Relaxed structures from a DFT study of an O vacancy near the interface of HfO2/SiO2 on Si(001)

They can include metastable forms and reference structures, such as a clean host or a free molecule. Learned potentials proposed many of the starting structures, and made any amorphous part.

A periodic cell (H8Hf66O259Si244, charge -2), relaxed in HSE06:
577
Lattice="10.8885 10.8885 0 -10.8885 10.8885 0 1.0762 -0.3654 37.9438" pbc="T T T"
O -2.563 8.086 0.213
O 2.847 13.603 0.152
O -2.515 19.046 0.193
Si -1.415 9.235 0.293
Si 4.025 14.725 0.31
Si -5.993 15.513 0.252
Si -1.36 20.242 0.271
Si 0.672 0.793 0.383
Si 2.051 6.966 0.415
Si 4.1 9.349 0.448
Si 1.586 12.608 0.433
Si 1.988 17.963 0.396
Si -3.692 6.957 0.515
Si -6.824 9.427 0.465
Si -3.658 17.906 0.453
Si -3.431 12.698 0.63
Si 7.515 12.653 0.604
Si -1.749 14.461 0.635
Si -1.682 3.507 0.655
Si -8.138 11.042 1.547
Si 0.258 8.088 1.557
Si 2.815 10.917 1.625
Si -5.295 13.707 1.645
Si 0.232 19.067 1.564
Si 3.102 5.308 1.668
Si -5.27 8.197 1.747
Si 5.639 8.151 1.745
Si -2.421 10.892 1.716
Si 5.667 13.641 1.672
Si 3.009 16.347 1.722
Si 0.14 2.592 1.806
Si -2.575 5.346 1.796
Si 8.465 10.868 1.751
Si -2.613 16.297 1.776
Si 0.08 13.648 1.854
Si -6.637 12.253 2.935
Si 1.558 4.068 2.979
Si -1.109 6.755 3.001
Si 1.518 9.503 3.002
Si -9.345 9.57 2.977
Si 4.253 12.246 2.986
Si -1.108 17.672 2.978
Si -6.562 6.803 3.128
Si 4.308 6.75 3.09
Si -3.86 9.553 3.054
Si 6.993 9.554 3.055
Si -3.972 14.978 3.133
Si 1.544 15.038 3.07
Si -1.158 1.297 3.224
Si -3.977 4.094 3.164
Si -1.117 12.168 3.191
Si 0.22 5.406 4.386
Si -2.489 8.138 4.364
Si -7.996 8.203 4.377
Si 2.911 8.153 4.372
Si -5.283 10.91 4.357
Si 5.602 10.891 4.397
Si -7.97 13.597 4.352
Si -2.55 13.597 4.427
Si 2.911 13.615 4.374
Si 0.194 16.373 4.435
Si -2.499 19.037 4.359
Si -2.578 2.694 4.466
Si -5.264 5.459 4.529
Si -10.656 10.826 4.485
Si 0.245 10.817 4.486
Si -5.256 16.339 4.513
Si 1.548 6.796 5.738
Si -1.168 4.075 5.766
Si 4.238 4.06 5.773
Si -3.843 6.819 5.799
Si -6.605 9.534 5.751
Si -1.163 9.476 5.785
Si 4.258 9.518 5.76
Si -9.295 12.244 5.77
Si -3.921 12.236 5.755
Si 1.591 12.242 5.781
Si 6.945 12.234 5.792
Si -1.163 14.966 5.767
Si 4.236 14.958 5.797
Si -3.846 17.705 5.787
Si 1.557 17.729 5.766
Si -1.167 20.368 5.783
Si 0.202 2.709 7.119
Si 2.9 5.449 7.111
Si 0.199 8.123 7.135
Si -5.24 8.178 7.128
Si 5.65 8.172 7.125
Si -7.95 10.893 7.144
Si -2.54 10.873 7.093
Si 8.348 10.869 7.103
Si -5.265 13.602 7.117
Si 0.201 13.602 7.124
Si 5.61 13.604 7.144
Si 2.894 16.353 7.123
Si -2.507 5.432 7.155
Si 2.933 10.886 7.155
Si -2.511 16.323 7.152
Si 0.19 19.033 7.155
Si -1.186 1.347 8.46
Si -3.904 4.068 8.488
Si 1.549 4.1 8.472
Si -6.605 6.796 8.479
Si -1.157 6.793 8.523
Si 4.279 6.791 8.47
Si -9.329 9.515 8.483
Si -3.872 9.535 8.487
Si 1.551 9.502 8.479
Si 7.012 9.531 8.49
Si -1.187 12.233 8.459
Si -6.586 12.254 8.505
Si 4.29 12.251 8.521
Si -3.904 14.952 8.479
Si 1.549 14.991 8.478
Si -1.158 17.68 8.524
Si 2.941 2.771 9.82
Si 5.634 5.43 9.842
Si -7.949 8.168 9.845
Si 2.94 8.163 9.841
Si 0.153 10.848 9.81
Si 11.045 10.854 9.813
Si -2.554 13.581 9.837
Si 8.336 13.581 9.841
Si 2.935 13.66 9.831
Si 0.2 5.428 9.869
Si -2.533 8.166 9.864
Si 8.354 8.164 9.865
Si -5.207 10.9 9.854
Si 5.681 10.898 9.858
Si 0.197 16.317 9.873
Si 5.634 16.321 9.851
Si 1.55 1.365 11.055
Si 1.544 12.249 11.057
Si -1.214 4.072 11.179
Si -3.913 6.805 11.204
Si 1.574 6.807 11.203
Si 6.973 6.802 11.201
Si -6.545 9.522 11.183
Si 4.341 9.518 11.183
Si 9.695 9.526 11.249
Si -1.216 14.957 11.179
Si 1.574 17.697 11.204
Si 4.303 4.092 11.254
Si -1.196 9.525 11.251
Si -3.873 12.234 11.272
Si 7.015 12.234 11.274
Si 4.303 14.981 11.26
Si 0.164 2.642 12.415
Si -7.933 10.962 12.386
Si 2.954 10.96 12.386
Si 0.16 13.527 12.416
Si -2.562 5.452 12.554
Si 2.955 5.505 12.591
Si -5.218 8.17 12.618
Si 0.209 8.162 12.563
Si 5.67 8.167 12.617
Si -5.224 13.607 12.641
Si 5.665 13.607 12.644
Si -2.563 16.339 12.553
Si 2.954 16.394 12.594
Si 0.209 19.051 12.563
Si -2.569 10.838 12.683
Si 8.321 10.838 12.682
Si 1.52 4.031 13.69
Si -9.232 9.594 13.731
Si 1.656 9.593 13.732
Si 1.518 14.917 13.689
Si -1.17 6.805 13.912
Si -6.622 12.193 13.911
Si -1.114 12.199 13.913
Si 4.266 12.191 13.912
Si 9.777 12.2 13.91
Si -1.171 17.692 13.91
Si -6.646 6.913 14.037
Si 4.242 6.911 14.036
Si -3.888 15.002 14.005
Si 7.002 15.002 14.007
Si -3.894 9.468 14.136
Si 6.994 9.466 14.134
Si 2.611 2.51 15.05
Si 0.033 5.168 15.045
Si 2.61 13.397 15.05
Si 0.031 16.056 15.044
Si 0.554 0.179 15.148
Si 0.553 11.067 15.149
Si -2.173 2.96 15.165
Si -7.617 8.771 15.203
Si 3.271 8.769 15.202
Si -5.8 10.394 15.213
Si 5.089 10.392 15.212
Si -2.175 13.849 15.165
Si -5.04 5.761 15.298
Si 5.848 5.759 15.297
Si -2.656 7.835 15.449
Si 8.232 7.833 15.447
O 1.554 1.389 15.594
O 1.553 12.277 15.595
O -1.059 4.074 15.655
O -1.061 14.963 15.654
O -3.833 6.755 15.764
O 7.055 6.754 15.763
H 0.815 5.791 16.136
H 0.814 16.678 16.133
O 3.038 3.321 16.395
O 3.038 14.209 16.394
O -2.729 13.086 16.503
O 8.162 13.084 16.503
O 0.315 10.25 16.557
H -5.524 10.82 16.616
H 5.366 10.817 16.614
O 0.315 21.14 16.556
O 5.121 5.391 16.712
O 2.496 8.66 16.681
O 5.121 16.282 16.712
O 2.496 19.549 16.681
O -1.981 8.093 16.939
O -1.982 18.98 16.938
Si 1.29 9.368 17.523
Si 1.289 20.257 17.522
Si 2.579 3.386 17.939
Si 2.579 14.274 17.939
O -4.422 14.429 17.915
O 6.467 14.43 17.91
O -0.853 5.927 17.993
Si -3.031 13.61 17.998
Si 7.858 13.61 17.997
O -0.852 16.816 17.992
O 1.063 3.991 18.075
Si 5.308 4.645 18.118
O 1.063 14.88 18.075
Si 5.308 15.533 18.116
Si -1.099 7.517 18.18
O 0.339 8.255 18.211
Si -1.099 18.405 18.179
O 0.337 19.144 18.21
O -1.672 3.488 18.482
O -1.671 14.376 18.482
O 3.817 4.21 18.619
Si -0.393 4.504 18.636
O -8.23 12.796 18.564
O 2.658 12.796 18.564
O 3.818 15.097 18.618
Si -0.393 15.393 18.636
O -8.927 10.267 18.691
O 1.962 10.266 18.691
O -3.416 12.392 18.963
O 7.469 12.394 18.963
O -4.956 5.569 19.293
O 5.931 5.572 19.294
Si -8.83 11.657 19.517
Si 2.059 11.656 19.517
O -1.866 7.766 19.62
O -1.868 18.653 19.619
O 0.555 1.274 19.891
O 0.556 12.161 19.893
O -4.225 10.088 19.979
O 6.661 10.089 19.98
O -0.182 4.739 20.21
O -0.182 15.628 20.21
Si -3.357 11.446 20.253
Si 7.529 11.447 20.254
O -1.766 11.153 20.459
O 9.12 11.155 20.458
Si -4.513 5.199 20.807
Si -4.514 16.089 20.807
O -7.965 11.497 20.866
O 2.925 11.496 20.866
Si -0.503 1.043 21.06
O -3.073 4.546 21.093
Si -0.502 11.931 21.062
O -3.074 15.436 21.092
Si -1.69 8 21.216
Si -1.691 18.888 21.215
Hf -4.894 8.81 21.302
Hf 5.993 8.811 21.304
O -5.618 15.068 21.446
O 5.271 15.066 21.446
O -4.517 6.673 21.502
O 6.371 6.675 21.502
O -0.531 8.956 21.618
O -3.822 12.113 21.639
O 7.065 12.113 21.64
O -0.531 19.845 21.613
O 3.244 5.783 21.677
O 3.245 16.67 21.675
Hf -1.178 4.479 21.826
Hf -1.179 15.366 21.825
O -0.858 2.427 21.901
O -6.741 8.249 21.874
O 4.147 8.25 21.875
O -0.857 13.316 21.901
O -3.036 8.57 22.035
O 7.853 8.571 22.035
O -1.576 6.587 22.062
O -1.576 17.476 22.062
O 2.846 3.172 22.181
Si 3.88 4.393 22.204
O 1.555 7.725 22.16
O 2.846 14.06 22.18
Si 3.881 15.281 22.203
O 1.555 18.613 22.156
O 0.149 0.293 22.341
O 0.15 11.182 22.343
Si 3.016 7.213 22.378
Si 3.016 18.101 22.375
O -5.475 10.276 22.58
O 5.411 10.277 22.583
Hf -7.755 11.946 22.78
Hf 3.134 11.945 22.779
Hf 0.696 9.255 23.137
Hf 0.695 20.143 23.133
O 0.385 4.822 23.152
O 0.385 15.709 23.152
Hf -3.31 6.654 23.325
O -8.297 9.978 23.282
O 2.593 9.98 23.285
Hf -3.311 17.543 23.325
Hf -4.311 11.756 23.529
Hf 6.576 11.756 23.531
O -5.998 12.846 23.574
O 4.888 12.845 23.577
O 1.581 1.838 23.723
O 1.583 12.726 23.724
O -4.42 5.031 23.826
O -4.42 15.921 23.827
O 3.835 4.627 23.857
O -2.037 4.887 23.948
O 3.835 15.515 23.855
O -2.037 15.775 23.947
Hf -0.455 1.563 23.958
O 3.351 7.238 24.048
O -5.009 7.631 24.041
O 5.88 7.632 24.043
Hf -0.453 12.45 23.961
O -2.483 12.892 24.005
O 8.403 12.893 24.006
O 3.351 18.125 24.045
Hf -6.447 9.218 24.131
Hf 4.442 9.219 24.136
Hf 1.839 3.849 24.184
Hf 1.839 14.737 24.183
Hf -0.466 6.053 24.735
O 0.572 7.849 24.668
O -0.248 10.63 24.742
O 10.636 10.63 24.737
Hf -0.466 16.941 24.734
O 0.572 18.737 24.663
O -2.162 7.46 24.782
O -2.162 18.348 24.783
O -4.669 10.176 24.897
O 6.22 10.177 24.899
Hf 5.043 5.941 24.995
Hf -3.393 14.518 25.018
Hf 7.496 14.518 25.02
Hf 5.043 16.829 24.994
O -7.177 11.239 25.062
O 3.713 11.237 25.07
O 0.116 3.083 25.264
O 0.118 13.971 25.265
O 1.375 5.505 25.458
O -4.314 12.588 25.526
O 6.573 12.588 25.53
O 1.376 16.394 25.456
Hf -6.351 13.095 25.711
Hf 4.536 13.096 25.714
O 2.714 3.024 25.894
O 2.714 13.913 25.895
O -5.306 14.916 25.928
O 5.582 14.916 25.93
Hf 2.157 7.335 26.02
O -7.179 8.795 26.028
O 3.709 8.794 26.032
Hf 2.158 18.224 26.014
O -4.19 6.289 26.329
O 6.698 6.288 26.33
O 3.754 6.046 26.51
O -2.281 9.789 26.524
O 8.607 9.787 26.525
O 3.756 16.934 26.508
O -1.101 6.02 26.609
O -1.1 16.906 26.608
Hf -2.585 7.602 26.787
Hf 8.303 7.6 26.788
Hf -0.361 10.444 26.801
Hf 10.526 10.448 26.796
Hf -4.068 10.665 26.762
Hf 6.824 10.666 26.763
O 1.458 0.791 26.853
O -2.904 3.778 26.911
O 1.284 9.139 26.879
Hf -7.869 10.489 26.917
Hf 3.02 10.488 26.923
O 1.46 11.678 26.859
O -2.902 14.664 26.909
O 1.283 20.029 26.872
O -0.961 1.476 27.046
O -0.956 12.361 27.047
Hf 0.94 2.728 27.174
Hf 0.942 13.616 27.174
O -6.189 11.798 27.34
O 4.694 11.804 27.349
O -4.382 8.843 27.565
O 6.499 8.845 27.561
Hf -4.374 4.941 27.905
Hf -4.372 15.828 27.904
O -0.911 7.958 28.022
O -0.912 18.843 28.019
O 1.951 6.923 28.072
O 1.956 17.815 28.065
O -0.502 3.938 28.199
O -3.623 12.052 28.181
O 7.262 12.053 28.185
O -0.499 14.822 28.199
O 2.247 3.805 28.32
O 2.246 14.697 28.322
Hf -2.012 13.406 28.385
Hf 8.875 13.409 28.388
Hf 3.385 5.486 28.503
O -2.863 6.203 28.547
O -5.972 14.591 28.467
O 4.915 14.591 28.47
Hf 3.385 16.378 28.502
O -2.861 17.087 28.546
Hf -0.93 5.878 28.759
O -5.664 6.421 28.848
O 5.224 6.418 28.847
Hf -0.928 16.764 28.757
O -8.109 9.744 28.874
O 2.774 9.744 28.883
O -0.261 10.348 28.875
O 10.623 10.348 28.867
Hf 0.835 8.529 28.987
Hf 0.836 19.417 28.977
Hf -5.284 12.794 29.216
Hf 5.601 12.794 29.216
O 0.921 1.891 29.343
Hf -5.111 8.36 29.401
Hf 5.769 8.359 29.397
O 0.929 12.778 29.357
O -3.582 14.374 29.409
O 7.305 14.381 29.413
O -5.47 10.516 29.651
O 5.411 10.514 29.653
O -7.155 12.423 29.877
O 3.734 12.422 29.898
O 0.184 6.952 30.109
O 0.195 17.836 30.097
Hf 2.356 2.988 30.209
Hf 2.36 13.884 30.212
O -1.611 12.778 30.265
O 9.276 12.785 30.267
O 2.902 5.116 30.378
O -3.501 8.252 30.385
O 7.39 8.254 30.36
O 2.905 16.01 30.378
Hf -7.269 10.397 30.527
Hf 3.617 10.392 30.535
Hf 0.011 11.393 30.593
Hf 10.899 11.393 30.584
O -1.338 4.678 30.747
O -1.333 15.56 30.75
O -6.466 8.514 30.892
O 4.416 8.509 30.894
O 0.9 9.374 30.891
O 0.905 20.266 30.874
O -5.032 13.407 31.247
O 5.857 13.409 31.248
Hf -2.951 14.148 31.41
Hf 7.937 14.155 31.415
O 1.952 0.867 31.571
O 1.948 11.753 31.604
O 1.06 3.701 31.661
O 1.071 14.593 31.666
Si 7.732 8.435 31.928
Si -0.304 4.517 31.97
Si -3.163 8.426 31.955
Si -0.297 15.405 31.971
O -3.825 15.83 32.049
O 3.511 3.396 32.064
O -3.813 4.944 32.093
O 3.516 14.293 32.066
O -1.706 7.852 32.193
Hf 0.283 7.882 32.165
O -1.693 18.766 32.162
Hf 0.296 18.779 32.153
O 2.409 7.227 32.261
O 7.482 9.974 32.317
O -1 11.01 32.281
O 9.886 11.015 32.271
O 2.417 18.119 32.254
O -3.401 9.965 32.352
Hf 2.524 5.197 32.474
Si -6.055 13.497 32.527
Si 4.833 13.502 32.522
Hf 2.531 16.097 32.477
O 0.364 5.828 32.615
O -3.068 12.607 32.622
O 7.818 12.611 32.622
O 0.368 16.722 32.609
O 6.525 7.611 32.731
O -7.691 9.857 32.684
O 3.213 9.855 32.696
O -4.375 7.608 32.758
O -6.632 12.002 32.829
O 4.75 5.977 32.943
Si 8.421 11.158 32.934
O 4.253 12.016 32.862
O 4.737 16.863 32.941
Hf -6.822 7.981 32.972
Hf 4.062 7.966 32.978
Si -2.463 11.159 32.95
Si -8.15 11.386 32.976
Si 2.744 11.376 32.998
O -1.133 3.621 33.069
Si -4.505 5.96 33.106
Si 6.401 5.963 33.075
O -1.111 14.495 33.071
O 0.286 8.728 33.946
O -5.479 14.185 33.874
O 5.429 14.203 33.862
O 0.355 19.667 33.905
O 1.912 0.849 34.263
O 1.924 11.676 34.313
O 2.468 5.23 34.418
O 2.459 16.131 34.427
O -3.71 5.864 34.519
O 8.27 10.974 34.549
O -3.642 16.746 34.453
O -2.597 10.995 34.568
Si -0.901 3.456 34.742
Si -0.89 14.345 34.745
O 3.423 7.636 34.82
O 3.448 18.532 34.816
O 0.63 2.936 35.044
O 0.632 13.776 35.075
O -1.574 18.394 35.104
O 8.8 13.399 35.246
O -1.275 4.923 35.285
O -1.633 7.469 35.253
O -2.094 13.429 35.258
O 3.489 13.413 35.329
O -1.211 15.833 35.258
Si -0.107 19.088 35.341
O 3.494 2.505 35.404
Si -0.137 8.137 35.385
Si -5.774 13.685 35.435
Si 5.114 13.676 35.396
Si -2.342 17.009 35.412
Si 1.942 1.97 35.458
Si -2.415 6.072 35.498
Si 2.456 6.468 35.46
O -4.674 12.462 35.523
O 6.21 12.461 35.512
Si 1.957 12.839 35.46
Si 2.46 17.382 35.455
Si 7.824 12.139 35.578
Si -3.065 12.16 35.594
O 0.939 6.979 35.701
O 0.961 17.929 35.692
O -0.075 9.195 36.635
O -5.458 14.688 36.632
O 5.429 14.669 36.643
O -0.104 20.145 36.575
O 1.754 1.258 36.85
O 2.866 5.896 36.91
O 1.87 12.14 36.911
O 2.858 16.817 36.917
O -2.954 17.035 36.883
O -3.039 6.003 36.986
O -2.716 11.71 37.086
O 8.151 11.688 37.074
H -0.204 3.566 37.239
H -5.064 9.592 37.195
H 5.796 9.566 37.169
H -0.19 14.469 37.231
O -6.787 7.891 37.913
O 4.089 7.854 37.928
